Relaxed structures from a DFT study of these cases:
- (tert-butylimido)tris(dimethylamido)tantalum adsorbed on amorphous Si3N4 with 4.3 NH2 and 4.3 NH per nm²
- the reaction N-H* + Ta(NtBu)(NMe2)3 → N-Ta(NtBu)(NMe2)2* + HNMe2 (Ta(NtBu)(NMe2)3 = (tert-butylimido)tris(dimethylamido)tantalum) on amorphous Si3N4 with 4.3 NH2 and 4.3 NH per nm²
- the reaction N-H* + Ta(NtBu)(NMe2)3 → N-Ta(NHtBu)(NMe2)3* (Ta(NtBu)(NMe2)3 = (tert-butylimido)tris(dimethylamido)tantalum) on amorphous Si3N4 with 4.3 NH2 and 4.3 NH per nm²
- the reaction Ta(NtBu)(NMe2)3 → TaC10H27N4* (in which the surface's N-Si bond parts; Ta(NtBu)(NMe2)3 = (tert-butylimido)tris(dimethylamido)tantalum) on amorphous Si3N4 with 4.3 NH2 and 4.3 NH per nm²

They can include metastable forms and reference structures, such as a clean host or a free molecule. Learned potentials proposed many of the starting structures, and made any amorphous part.

A slab (C10H55N50Si31Ta), relaxed in r2SCAN+rVV10 with the first 39 atoms held:
147
Lattice="10.7284 0 0 0.5929 10.8538 0 0 0 32.5" pbc="T T F"
H 2.188 4.547 6
H 5.754 2.33 6.18
H 10.494 4.26 6.169
H 3.997 7.335 6.398
H 6.981 8.052 6.418
H 3.483 2.948 6.589
H 6.258 10.457 6.727
H 5.228 4.858 6.786
Si 1.007 4.578 6.898
H 1.956 8.568 7.009
H 10.335 1.802 7.178
N 3.734 6.919 7.282
Si 5.192 1.868 7.478
N 3.711 2.662 7.536
N 8.811 6.255 7.483
H 2.967 10.382 7.474
N 5.474 0.144 7.553
H 8.732 0.884 7.606
H 11.187 8.916 7.608
N 0.959 6.191 7.706
Si 7.428 7.49 7.714
N 8.138 0.096 7.828
Si 4.791 5.75 7.882
Si 2.231 7.385 7.867
N 10.335 8.554 8.019
N 1.193 3.546 8.276
Si 10.277 6.88 8.401
N 3.258 10.443 8.433
Si 10.619 2.415 8.501
N 6.178 6.616 8.522
Si 6.696 0.455 8.708
N 6.376 2.136 8.84
Si 2.89 3.427 8.774
Si 9.291 9.658 8.783
Si 8.696 4.95 8.914
N 7.897 8.588 8.904
N 9.094 3.269 8.985
N 3.942 4.813 9.137
N 2.371 7.853 9.543
Si 2.208 0.776 9.616
N 0.487 1.085 9.574
Si 3.503 9.25 9.63
Si 7.554 2.987 9.765
N 9.798 5.963 9.778
N 3.063 2.227 10.011
N 7.287 4.709 9.952
N 5.028 8.672 10.022
Si 6.708 8.975 10.102
Si 6.452 6.225 10.222
N 7.009 10.672 10.29
N 9.578 10.452 10.391
Si 3.935 5.046 10.849
N 3.316 10.528 10.825
Si 10.517 0.113 10.949
Si 1.954 7.04 11.127
N 8.067 2.146 11.19
N 5.03 6.248 11.204
N 7.021 7.645 11.187
Si 7.716 0.402 11.266
N 2.322 5.295 11.316
Si 10.012 5.688 11.437
H 5.548 3.556 11.45
Si 4.762 7.905 11.613
Si 3.595 2.376 11.678
N 4.587 3.733 11.725
N 10.526 4.033 11.687
N 0.864 9.529 11.735
N 11.103 6.951 11.825
Si 9.524 2.657 12.145
N 3.07 7.957 12.139
N 10.517 1.248 12.283
Si 4.173 10.581 12.319
Si 1.4 4.193 12.356
N 4.519 1.139 12.481
N 8.681 5.87 12.488
N 2.165 2.646 12.596
Si 10.556 8.421 12.644
H 8.155 5.048 12.747
Si 7.902 7.389 12.687
N 5.181 9.223 12.703
H 6.156 9.508 12.723
N 7.232 0.261 12.922
Si 2.075 9.216 12.918
N 8.967 8.619 12.964
Si 1.237 1.321 13.302
H 8.193 10.215 13.31
N 2.808 10.708 13.384
Si 5.903 1.151 13.512
H 5.613 3.465 13.453
N 8.97 3.058 13.753
H 7.183 3.072 13.922
N 6.171 2.811 14.011
N 1.224 4.753 13.991
N 6.769 7.09 13.971
N 0.935 8.595 14.008
H 9.505 3.838 14.123
H 0.948 5.723 14.088
H 5.986 7.72 14.077
H 9.125 2.275 14.383
H 2.06 4.586 14.537
H 5.369 5.167 14.631
H 3.7 5.696 14.701
H 1.071 7.924 14.746
N 0.799 1.683 14.924
H 7.227 7 14.87
H 5.292 9.521 15.128
H 3.589 0.03 15.245
N 5.639 0.572 15.226
H 0.827 2.654 15.207
C 4.537 5.329 15.31
H 7.402 4.764 15.426
H 7.7 9.879 15.398
H 7.753 0.664 15.564
H 1.177 1.077 15.636
C 5.14 10.499 15.588
C 6.903 0.023 15.8
H 4.826 6.147 15.987
N 4.181 4.137 16.074
Ta 5.467 2.627 16.282
H 8.897 4.361 16.278
C 7.816 4.51 16.402
H 2.259 4.921 16.499
H 5.126 10.399 16.67
H 7.386 10.813 16.885
N 7.195 3.317 16.959
C 3.11 4.452 17.009
H 7.676 5.37 17.072
H 2.761 3.552 17.506
N 4.798 1.885 17.761
H 3.454 5.164 17.774
H 2.779 0.05 17.879
H 8.89 2.735 18.058
C 7.827 2.963 18.217
H 2.168 1.643 18.338
C 2.794 0.81 18.661
H 7.345 2.092 18.653
H 5.695 10.158 18.665
C 4.228 1.288 18.937
H 7.772 3.793 18.937
C 5.077 0.099 19.412
H 2.353 0.382 19.564
H 6.103 0.416 19.61
H 3.603 3.206 19.741
C 4.204 2.35 20.047
H 5.217 2.701 20.252
H 5.258 10.535 20.334
H 3.783 1.938 20.968

A slab (C10H55N50Si31Ta), relaxed in r2SCAN+rVV10 with the first 39 atoms held:
147
Lattice="10.7284 0 0 0.5929 10.8538 0 0 0 32.5" pbc="T T F"
H 2.188 4.547 6
H 5.754 2.33 6.18
H 10.494 4.26 6.169
H 3.997 7.335 6.398
H 6.981 8.052 6.418
H 3.483 2.948 6.589
H 6.258 10.457 6.727
H 5.228 4.858 6.786
Si 1.007 4.578 6.898
H 1.956 8.568 7.009
H 10.335 1.802 7.178
N 3.734 6.919 7.282
Si 5.192 1.868 7.478
N 3.711 2.662 7.536
N 8.811 6.255 7.483
H 2.967 10.382 7.474
N 5.474 0.144 7.553
H 8.732 0.884 7.606
H 11.187 8.916 7.608
N 0.959 6.191 7.706
Si 7.428 7.49 7.714
N 8.138 0.096 7.828
Si 4.791 5.75 7.882
Si 2.231 7.385 7.867
N 10.335 8.554 8.019
N 1.193 3.546 8.276
Si 10.277 6.88 8.401
N 3.258 10.443 8.433
Si 10.619 2.415 8.501
N 6.178 6.616 8.522
Si 6.696 0.455 8.708
N 6.376 2.136 8.84
Si 2.89 3.427 8.774
Si 9.291 9.658 8.783
Si 8.696 4.95 8.914
N 7.897 8.588 8.904
N 9.094 3.269 8.985
N 3.942 4.813 9.137
N 2.371 7.853 9.543
Si 2.252 0.796 9.613
N 0.531 1.14 9.568
Si 3.473 9.262 9.64
Si 7.492 3.034 9.841
N 9.799 5.967 9.788
N 7.275 4.75 9.895
N 3.072 2.262 9.996
N 4.973 8.64 9.992
Si 6.622 8.93 10.007
Si 6.407 6.204 10.217
N 7.1 10.532 10.341
N 9.648 10.51 10.309
Si 3.915 5.086 10.821
N 3.393 10.564 10.812
Si 10.522 0.259 10.904
Si 1.996 7.077 11.113
N 6.946 7.639 11.136
N 4.997 6.274 11.229
N 2.299 5.345 11.277
Si 10.054 5.747 11.449
N 7.773 2.467 11.463
Si 8.428 10.291 11.493
Si 3.638 2.438 11.622
N 4.631 3.779 11.608
Si 4.782 7.947 11.633
N 0.953 9.674 11.628
N 10.531 4.108 11.816
N 0.408 7.045 11.762
N 3.077 8.02 12.141
N 4.717 1.247 12.227
N 10.452 1.348 12.279
Si 9.424 2.782 12.267
N 8.956 8.819 12.334
Si 4.326 10.7 12.279
Si 1.463 4.261 12.397
Si 10.633 8.551 12.425
Si 6.425 1.745 12.521
H 5.029 4.056 12.496
N 8.747 6.03 12.515
N 2.209 2.686 12.581
Si 7.886 7.48 12.563
N 5.224 9.286 12.693
H 6.186 9.572 12.848
N 7.264 0.287 12.855
Si 2.133 9.352 12.858
H 8.516 5.262 13.139
Si 1.245 1.398 13.235
N 2.907 10.83 13.33
H 7.588 0.025 13.772
N 6.228 2.747 13.899
N 8.99 3.244 13.885
N 0.847 8.786 13.886
N 1.6 4.975 13.956
N 6.949 7.375 13.977
H 6.779 3.577 14.057
H 1.315 5.939 14.062
H 5.316 2.789 14.327
H 6.219 8.005 14.267
H 8.435 2.577 14.408
H 9.834 3.422 14.422
H 0.941 8.129 14.646
H 1.322 4.416 14.75
H 7.276 6.805 14.745
N 0.763 1.846 14.839
H 4.734 5.285 14.841
H 3.862 7.526 14.775
H 10.718 1.294 15.192
H 5.808 10.288 15.328
H 9.554 5.921 15.386
H 8.353 9.747 15.394
H 1.527 1.753 15.5
C 4.694 5.316 15.94
C 3.86 7.555 15.874
H 7.985 0.556 16.014
H 5.537 1.026 16.037
H 9.27 7.56 16.004
H 3.719 4.906 16.24
H 2.855 7.247 16.203
H 4.028 8.582 16.196
H 5.475 4.65 16.323
C 9.328 6.51 16.288
C 8.403 10.365 16.294
C 5.938 10.83 16.269
H 8.231 4.026 16.393
N 4.872 6.674 16.424
H 5.006 10.757 16.834
N 8.08 6.081 16.893
H 9.25 10.017 16.89
H 10.171 6.381 16.983
C 7.093 10.237 17.085
C 8.138 4.678 17.273
N 6.84 8.849 17.342
Ta 6.481 7.119 17.519
H 7.236 4.372 17.815
H 8.992 4.479 17.935
H 6.834 1.201 18.233
C 6.628 0.141 18.412
H 5.18 4.942 18.92
H 5.702 0.06 18.984
H 8.034 10.578 19.009
N 6.12 6.757 19.447
C 5.421 5.538 19.806
H 4.469 5.757 20.312
H 6.875 8.51 20.296
H 6.02 4.908 20.48
C 6.359 7.6 20.598
H 5.417 7.882 21.09
H 6.976 7.085 21.348

A slab (C10H55N50Si31Ta), relaxed in r2SCAN+rVV10 with the first 39 atoms held:
147
Lattice="10.7284 0 0 0.5929 10.8538 0 0 0 32.5" pbc="T T F"
H 2.188 4.547 6
H 5.754 2.33 6.18
H 10.494 4.26 6.169
H 3.997 7.335 6.398
H 6.981 8.052 6.418
H 3.483 2.948 6.589
H 6.258 10.457 6.727
H 5.228 4.858 6.786
Si 1.007 4.578 6.898
H 1.956 8.568 7.009
H 10.335 1.802 7.178
N 3.734 6.919 7.282
Si 5.192 1.868 7.478
N 3.711 2.662 7.536
N 8.811 6.255 7.483
H 2.967 10.382 7.474
N 5.474 0.144 7.553
H 8.732 0.884 7.606
H 11.187 8.916 7.608
N 0.959 6.191 7.706
Si 7.428 7.49 7.714
N 8.138 0.096 7.828
Si 4.791 5.75 7.882
Si 2.231 7.385 7.867
N 10.335 8.554 8.019
N 1.193 3.546 8.276
Si 10.277 6.88 8.401
N 3.258 10.443 8.433
Si 10.619 2.415 8.501
N 6.178 6.616 8.522
Si 6.696 0.455 8.708
N 6.376 2.136 8.84
Si 2.89 3.427 8.774
Si 9.291 9.658 8.783
Si 8.696 4.95 8.914
N 7.897 8.588 8.904
N 9.094 3.269 8.985
N 3.942 4.813 9.137
N 2.371 7.853 9.543
Si 2.257 0.798 9.612
N 0.538 1.143 9.564
Si 3.472 9.264 9.639
Si 7.495 3.03 9.846
N 9.789 5.978 9.787
N 7.28 4.75 9.907
N 3.077 2.263 9.997
N 4.974 8.641 9.986
Si 6.623 8.932 10.007
Si 6.405 6.203 10.217
N 7.105 10.533 10.34
N 9.657 10.522 10.302
Si 3.922 5.075 10.826
N 3.399 10.567 10.812
Si 10.534 0.265 10.904
Si 2.001 7.067 11.113
N 6.933 7.642 11.146
N 4.995 6.272 11.227
N 2.308 5.333 11.299
Si 10.04 5.755 11.443
N 7.782 2.451 11.464
Si 8.44 10.297 11.483
Si 3.65 2.44 11.624
N 4.649 3.772 11.6
Si 4.786 7.947 11.624
N 0.96 9.667 11.607
N 10.505 4.11 11.778
N 0.411 7.035 11.762
N 3.08 8.013 12.138
N 4.723 1.246 12.24
N 10.484 1.349 12.281
Si 9.439 2.762 12.268
N 8.966 8.817 12.307
Si 4.326 10.702 12.282
Si 1.421 4.236 12.371
Si 10.639 8.552 12.407
Si 6.441 1.737 12.536
H 5.1 4.006 12.479
N 8.76 6.052 12.542
N 2.216 2.701 12.578
Si 7.886 7.499 12.568
N 5.22 9.285 12.689
Si 2.134 9.349 12.841
H 6.184 9.567 12.842
N 7.298 0.285 12.857
H 8.407 5.259 13.067
Si 1.284 1.402 13.281
N 2.908 10.814 13.33
H 8.149 10.802 13.77
N 6.227 2.793 13.854
N 9.046 3.241 13.893
N 0.846 8.792 13.87
N 1.271 4.819 14.004
N 6.948 7.44 13.985
H 0.897 5.757 14.089
H 6.976 3.374 14.2
H 6.158 8.037 14.178
H 9.813 3.772 14.295
H 8.806 2.494 14.533
H 5.453 2.667 14.485
H 2.125 4.764 14.546
H 4.886 5.419 14.532
H 3.269 7.177 14.647
H 0.932 8.123 14.62
H 7.331 7.072 14.844
N 0.996 1.758 14.926
H 6.228 10.822 15.061
H 0.692 2.685 15.184
H 0.578 1.044 15.503
C 4.857 5.35 15.63
H 8.526 5.452 15.637
H 9.373 7.86 15.636
C 3.302 7.167 15.746
H 7.505 9.82 15.79
H 4.094 4.603 15.904
H 5.825 4.985 15.972
C 6.635 10.44 16.009
H 3.962 10.782 16.027
H 2.45 6.567 16.108
H 3.145 8.198 16.081
N 4.566 6.637 16.224
H 6.368 0.459 16.596
H 9.852 4.995 16.711
C 8.826 5.373 16.685
H 10.693 7.392 16.729
C 9.654 7.736 16.685
N 5.635 9.671 16.713
C 4.443 10.467 16.964
H 8.173 4.647 17.174
H 9.593 8.714 17.168
N 7.375 7.209 17.337
C 8.729 6.734 17.388
Ta 5.691 7.798 17.388
H 4.094 0.516 17.543
H 3.707 9.906 17.549
H 3.021 7.724 18.539
H 10.188 6.206 18.916
C 9.163 6.581 18.851
N 5.004 7.727 19.261
H 8.502 5.883 19.368
H 9.113 7.546 19.359
C 3.572 7.701 19.485
H 3.265 6.787 20.014
H 3.239 8.561 20.084
H 6.814 7.669 20.308
C 5.743 7.653 20.503
H 5.506 6.731 21.054
H 5.499 8.498 21.162

A slab (C10H55N50Si31Ta), relaxed in r2SCAN+rVV10 with the first 39 atoms held:
147
Lattice="10.7284 0 0 0.5929 10.8538 0 0 0 32.5" pbc="T T F"
H 2.188 4.547 6
H 5.754 2.33 6.18
H 10.494 4.26 6.169
H 3.997 7.335 6.398
H 6.981 8.052 6.418
H 3.483 2.948 6.589
H 6.258 10.457 6.727
H 5.228 4.858 6.786
Si 1.007 4.578 6.898
H 1.956 8.568 7.009
H 10.335 1.802 7.178
N 3.734 6.919 7.282
Si 5.192 1.868 7.478
N 3.711 2.662 7.536
N 8.811 6.255 7.483
H 2.967 10.382 7.474
N 5.474 0.144 7.553
H 8.732 0.884 7.606
H 11.187 8.916 7.608
N 0.959 6.191 7.706
Si 7.428 7.49 7.714
N 8.138 0.096 7.828
Si 4.791 5.75 7.882
Si 2.231 7.385 7.867
N 10.335 8.554 8.019
N 1.193 3.546 8.276
Si 10.277 6.88 8.401
N 3.258 10.443 8.433
Si 10.619 2.415 8.501
N 6.178 6.616 8.522
Si 6.696 0.455 8.708
N 6.376 2.136 8.84
Si 2.89 3.427 8.774
Si 9.291 9.658 8.783
Si 8.696 4.95 8.914
N 7.897 8.588 8.904
N 9.094 3.269 8.985
N 3.942 4.813 9.137
N 2.371 7.853 9.543
Si 2.261 0.795 9.615
N 0.54 1.139 9.561
Si 3.487 9.259 9.627
Si 7.496 3.029 9.838
N 9.801 5.962 9.788
N 7.275 4.741 9.893
N 3.074 2.262 10
N 4.98 8.624 9.998
Si 6.639 8.917 10.04
Si 6.426 6.201 10.217
N 7.101 10.532 10.343
N 9.644 10.528 10.312
Si 3.918 5.097 10.823
N 3.424 10.557 10.805
Si 10.524 0.27 10.894
Si 1.964 7.066 11.101
N 7.036 7.593 11.101
N 5.014 6.282 11.248
N 2.292 5.343 11.271
N 7.784 2.459 11.46
Si 10.033 5.744 11.451
Si 8.426 10.343 11.507
Si 3.649 2.45 11.624
N 4.631 3.792 11.6
Si 4.707 7.943 11.616
N 0.967 9.683 11.602
N 10.522 4.113 11.83
N 11.11 7.052 11.761
N 3.037 7.991 12.137
N 4.736 1.269 12.238
N 10.477 1.355 12.269
Si 9.429 2.774 12.276
Si 4.379 10.705 12.253
Si 1.46 4.263 12.397
Si 10.642 8.578 12.415
N 8.968 8.871 12.364
Si 6.443 1.772 12.541
H 5.085 4.025 12.476
N 8.723 6.029 12.515
Si 7.924 7.522 12.547
N 2.22 2.698 12.589
N 5.255 9.279 12.589
Si 2.15 9.365 12.824
N 7.38 0.389 12.898
Si 1.264 1.397 13.225
H 8.585 5.339 13.246
N 2.941 10.833 13.307
H 5.773 9.121 13.448
H 7.826 10.664 13.713
N 6.188 2.848 13.843
N 9 3.194 13.912
N 0.87 8.814 13.868
N 1.574 4.976 13.964
N 7.062 7.698 14.027
H 1.178 5.899 14.08
H 6.907 3.459 14.196
H 6.419 6.977 14.327
H 8.569 2.43 14.423
H 5.354 2.795 14.405
H 9.84 3.446 14.424
H 4.67 5.817 14.538
H 0.97 8.136 14.61
H 1.325 4.375 14.739
N 0.781 1.807 14.84
H 7.589 7.998 14.84
H 4.267 0.309 15.048
H 10.707 1.281 15.167
H 9.121 9.68 15.286
H 3.717 6.995 15.435
H 1.529 1.68 15.512
H 6.905 5.082 15.553
C 4.355 6.115 15.553
H 6.468 10.819 15.737
H 9.486 7.205 15.767
H 2.924 9.892 15.835
H 3.737 5.291 15.933
C 4.812 0.051 15.963
C 9.397 9.911 16.318
H 10.472 10.107 16.319
N 5.48 6.391 16.427
C 6.395 5.269 16.512
N 4.91 9.661 16.521
H 8.865 10.811 16.637
H 4.682 0.884 16.672
H 5.865 4.347 16.792
C 9.784 7.474 16.784
H 10.868 7.623 16.8
C 3.476 9.713 16.766
H 3.115 8.768 17.192
H 7.167 5.454 17.26
Ta 5.893 8.139 17.321
N 7.637 8.53 17.259
C 9.058 8.743 17.256
H 9.542 6.637 17.443
H 3.218 10.51 17.48
H 3.64 6.896 18.673
C 9.523 9.086 18.677
H 10.602 9.258 18.7
H 9.019 9.989 19.029
N 5.378 7.949 19.237
H 9.285 8.268 19.359
C 4.133 7.281 19.57
H 3.432 7.957 20.08
H 6.996 8.911 20.145
H 4.31 6.423 20.235
C 6.07 8.41 20.421
H 5.453 9.117 20.994
H 6.313 7.573 21.091

A slab (C10H55N50Si31Ta), relaxed in r2SCAN+rVV10 with the first 39 atoms held:
147
Lattice="10.7284 0 0 0.5929 10.8538 0 0 0 32.5" pbc="T T F"
H 2.188 4.547 6
H 5.754 2.33 6.18
H 10.494 4.26 6.169
H 3.997 7.335 6.398
H 6.981 8.052 6.418
H 3.483 2.948 6.589
H 6.258 10.457 6.727
H 5.228 4.858 6.786
Si 1.007 4.578 6.898
H 1.956 8.568 7.009
H 10.335 1.802 7.178
N 3.734 6.919 7.282
Si 5.192 1.868 7.478
N 3.711 2.662 7.536
N 8.811 6.255 7.483
H 2.967 10.382 7.474
N 5.474 0.144 7.553
H 8.732 0.884 7.606
H 11.187 8.916 7.608
N 0.959 6.191 7.706
Si 7.428 7.49 7.714
N 8.138 0.096 7.828
Si 4.791 5.75 7.882
Si 2.231 7.385 7.867
N 10.335 8.554 8.019
N 1.193 3.546 8.276
Si 10.277 6.88 8.401
N 3.258 10.443 8.433
Si 10.619 2.415 8.501
N 6.178 6.616 8.522
Si 6.696 0.455 8.708
N 6.376 2.136 8.84
Si 2.89 3.427 8.774
Si 9.291 9.658 8.783
Si 8.696 4.95 8.914
N 7.897 8.588 8.904
N 9.094 3.269 8.985
N 3.942 4.813 9.137
N 2.371 7.853 9.543
Si 2.25 0.796 9.611
N 0.529 1.135 9.562
Si 3.473 9.265 9.635
Si 7.494 3.029 9.841
N 9.795 5.969 9.792
N 7.275 4.745 9.899
N 3.073 2.258 9.99
N 4.977 8.64 9.987
Si 6.632 8.925 10.013
Si 6.413 6.201 10.217
N 7.098 10.53 10.341
N 9.643 10.508 10.315
Si 3.91 5.094 10.823
N 3.394 10.564 10.81
Si 10.522 0.256 10.902
Si 1.975 7.083 11.111
N 6.983 7.622 11.125
N 5.002 6.282 11.239
N 2.289 5.355 11.265
N 7.782 2.444 11.455
Si 10.049 5.745 11.455
Si 8.424 10.328 11.508
Si 3.641 2.44 11.617
N 4.617 3.786 11.597
Si 4.742 7.954 11.609
N 0.951 9.67 11.623
N 10.529 4.111 11.824
N 0.389 7.057 11.768
N 3.062 8.023 12.14
N 4.722 1.252 12.235
N 10.461 1.346 12.27
Si 9.43 2.771 12.266
Si 4.322 10.711 12.277
Si 1.471 4.257 12.39
Si 10.623 8.567 12.445
N 8.94 8.843 12.371
Si 6.435 1.756 12.537
H 5.073 4.005 12.479
N 8.733 6.02 12.525
N 2.205 2.677 12.564
Si 7.913 7.489 12.557
N 5.219 9.28 12.68
H 6.186 9.572 12.791
N 7.312 0.332 12.89
Si 2.125 9.36 12.86
Si 1.245 1.398 13.234
H 8.587 5.297 13.223
N 2.913 10.829 13.332
N 6.192 2.889 13.797
H 7.857 10.647 13.763
N 9.005 3.216 13.89
N 1.651 4.968 13.935
H 6.064 7.929 13.893
N 0.847 8.807 13.889
H 1.463 5.952 14.05
N 6.935 7.415 14.031
H 6.946 3.46 14.15
H 6.65 6.448 14.182
H 8.575 2.474 14.431
H 5.426 2.774 14.441
H 9.845 3.481 14.397
H 0.903 8.195 14.688
N 0.762 1.841 14.833
H 1.392 4.439 14.755
H 4.081 6.078 14.785
H 4.285 7.839 14.768
H 5.457 0.567 15.01
H 10.695 1.318 15.182
C 4.222 6.966 15.423
H 8.016 0.792 15.548
H 1.512 1.747 15.507
H 10.69 6.381 15.483
N 7.412 9.905 15.628
H 5.296 9.978 15.65
C 6.165 10.642 15.777
H 9.474 10.135 15.9
H 8.783 4.76 15.96
H 3.291 7.075 16.006
C 8.55 10.686 16.086
N 5.37 6.863 16.297
Ta 7.037 8.035 16.41
C 10.864 6.498 16.554
H 0.506 7.508 16.748
H 5.482 0.264 16.766
H 5.069 4.831 16.823
N 8.591 7.244 16.808
H 0.898 5.779 16.87
C 9.028 4.864 17.018
H 7.897 0.074 17.159
H 9.775 4.108 17.283
C 5.175 5.825 17.288
C 9.54 6.283 17.293
H 8.123 4.67 17.597
H 4.264 6.004 17.88
H 4.451 8.686 17.856
H 6.017 5.786 17.98
N 6.522 8.709 18.235
C 5.154 8.973 18.639
C 9.764 6.458 18.8
H 4.995 10.037 18.869
H 10.184 7.442 19.015
H 8.465 8.93 18.981
H 10.458 5.7 19.173
H 8.819 6.362 19.337
C 7.435 9.079 19.297
H 4.898 8.41 19.549
H 7.31 10.135 19.58
H 7.258 8.483 20.206

A slab (H28N46Si31), relaxed in r2SCAN+rVV10 with the first 39 atoms held:
105
Lattice="10.7284 0 0 0.5929 10.8538 0 0 0 32.5" pbc="T T F"
H 2.188 4.547 6
H 5.754 2.33 6.18
H 10.494 4.26 6.169
H 3.997 7.335 6.398
H 6.981 8.052 6.418
H 3.483 2.948 6.589
H 6.258 10.457 6.727
H 5.228 4.858 6.786
Si 1.007 4.578 6.898
H 1.956 8.568 7.009
H 10.335 1.802 7.178
N 3.734 6.919 7.282
Si 5.192 1.868 7.478
N 3.711 2.662 7.536
N 8.811 6.255 7.483
H 2.967 10.382 7.474
N 5.474 0.144 7.553
H 8.732 0.884 7.606
H 11.187 8.916 7.608
N 0.959 6.191 7.706
Si 7.428 7.49 7.714
N 8.138 0.096 7.828
Si 4.791 5.75 7.882
Si 2.231 7.385 7.867
N 10.335 8.554 8.019
N 1.193 3.546 8.276
Si 10.277 6.88 8.401
N 3.258 10.443 8.433
Si 10.619 2.415 8.501
N 6.178 6.616 8.522
Si 6.696 0.455 8.708
N 6.376 2.136 8.84
Si 2.89 3.427 8.774
Si 9.291 9.658 8.783
Si 8.696 4.95 8.914
N 7.897 8.588 8.904
N 9.094 3.269 8.985
N 3.942 4.813 9.137
N 2.371 7.853 9.543
Si 2.257 0.797 9.612
N 0.537 1.143 9.565
Si 3.473 9.264 9.639
Si 7.494 3.03 9.847
N 9.79 5.977 9.785
N 7.28 4.75 9.907
N 3.078 2.262 9.995
N 4.975 8.64 9.988
Si 6.623 8.931 10.008
Si 6.404 6.203 10.217
N 7.104 10.533 10.341
N 9.655 10.523 10.304
Si 3.922 5.076 10.825
N 3.4 10.566 10.811
Si 10.533 0.266 10.905
Si 2.001 7.068 11.113
N 6.936 7.64 11.147
N 4.995 6.274 11.226
N 2.308 5.334 11.295
Si 10.042 5.754 11.44
N 7.782 2.45 11.466
Si 8.438 10.298 11.485
Si 3.649 2.44 11.621
N 4.648 3.773 11.6
Si 4.782 7.947 11.628
N 0.958 9.668 11.61
N 10.507 4.111 11.778
N 0.411 7.036 11.759
N 3.078 8.014 12.141
N 4.721 1.245 12.237
N 10.48 1.35 12.283
Si 9.439 2.764 12.268
N 8.967 8.818 12.308
Si 4.324 10.7 12.284
Si 1.424 4.237 12.368
Si 10.64 8.551 12.408
Si 6.434 1.736 12.536
H 5.095 4.009 12.48
N 8.761 6.049 12.539
N 2.214 2.702 12.573
Si 7.892 7.497 12.564
N 5.223 9.284 12.691
Si 2.132 9.349 12.844
H 6.187 9.574 12.828
N 7.282 0.278 12.862
H 8.415 5.258 13.07
Si 1.284 1.403 13.281
N 2.904 10.815 13.328
H 8.158 10.816 13.776
N 6.226 2.795 13.853
N 9.047 3.249 13.894
N 0.845 8.785 13.872
N 1.281 4.831 14
N 6.972 7.425 14
H 0.926 5.778 14.068
H 6.979 3.376 14.192
H 6.211 8.046 14.226
H 9.825 3.77 14.289
H 8.815 2.496 14.531
H 5.457 2.667 14.489
H 2.133 4.767 14.544
H 0.952 8.106 14.611
H 7.4 7.026 14.82
N 0.997 1.769 14.92
H 0.698 2.693 15.188
H 0.634 1.049 15.526

A slab (H28N46Si31), relaxed in r2SCAN+rVV10 with the first 39 atoms held:
105
Lattice="10.7284 0 0 0.5929 10.8538 0 0 0 32.5" pbc="T T F"
H 2.188 4.547 6
H 5.754 2.33 6.18
H 10.494 4.26 6.169
H 3.997 7.335 6.398
H 6.981 8.052 6.418
H 3.483 2.948 6.589
H 6.258 10.457 6.727
H 5.228 4.858 6.786
Si 1.007 4.578 6.898
H 1.956 8.568 7.009
H 10.335 1.802 7.178
N 3.734 6.919 7.282
Si 5.192 1.868 7.478
N 3.711 2.662 7.536
N 8.811 6.255 7.483
H 2.967 10.382 7.474
N 5.474 0.144 7.553
H 8.732 0.884 7.606
H 11.187 8.916 7.608
N 0.959 6.191 7.706
Si 7.428 7.49 7.714
N 8.138 0.096 7.828
Si 4.791 5.75 7.882
Si 2.231 7.385 7.867
N 10.335 8.554 8.019
N 1.193 3.546 8.276
Si 10.277 6.88 8.401
N 3.258 10.443 8.433
Si 10.619 2.415 8.501
N 6.178 6.616 8.522
Si 6.696 0.455 8.708
N 6.376 2.136 8.84
Si 2.89 3.427 8.774
Si 9.291 9.658 8.783
Si 8.696 4.95 8.914
N 7.897 8.588 8.904
N 9.094 3.269 8.985
N 3.942 4.813 9.137
N 2.371 7.853 9.543
Si 2.261 0.795 9.616
N 0.538 1.137 9.561
Si 3.485 9.261 9.628
Si 7.496 3.029 9.838
N 9.803 5.959 9.787
N 7.274 4.74 9.892
N 3.076 2.261 9.996
N 4.979 8.625 9.999
Si 6.638 8.916 10.039
Si 6.423 6.199 10.215
N 7.101 10.53 10.344
N 9.644 10.518 10.316
Si 3.917 5.099 10.823
N 3.425 10.559 10.807
Si 10.524 0.267 10.897
Si 1.962 7.07 11.101
N 7.038 7.588 11.096
N 5.012 6.284 11.249
N 2.291 5.347 11.266
N 7.788 2.459 11.458
Si 10.041 5.742 11.45
Si 8.423 10.337 11.511
Si 3.652 2.448 11.62
N 4.631 3.793 11.596
Si 4.697 7.945 11.614
N 0.963 9.682 11.612
N 10.531 4.112 11.832
N 11.108 7.056 11.759
N 3.032 7.994 12.141
N 4.74 1.268 12.238
N 10.479 1.354 12.269
Si 9.435 2.774 12.274
Si 4.377 10.706 12.261
Si 1.47 4.262 12.397
Si 10.635 8.576 12.423
N 8.957 8.862 12.376
Si 6.448 1.775 12.542
H 5.079 4.026 12.475
N 8.731 6.024 12.515
Si 7.918 7.506 12.541
N 2.223 2.693 12.58
N 5.262 9.277 12.585
Si 2.143 9.367 12.839
N 7.384 0.39 12.898
Si 1.269 1.397 13.224
H 8.58 5.319 13.228
N 2.944 10.831 13.316
H 5.769 9.124 13.45
H 7.849 10.671 13.72
N 6.192 2.852 13.843
N 9.004 3.198 13.907
N 0.858 8.815 13.877
N 1.617 4.977 13.955
N 7.024 7.632 14.029
H 1.298 5.929 14.068
H 6.902 3.476 14.192
H 6.343 6.904 14.212
H 8.559 2.44 14.414
H 5.352 2.801 14.394
H 9.849 3.429 14.422
H 0.962 8.15 14.629
H 1.366 4.404 14.748
N 0.783 1.824 14.833
H 7.613 7.729 14.846
H 10.729 1.272 15.167
H 1.539 1.71 15.498
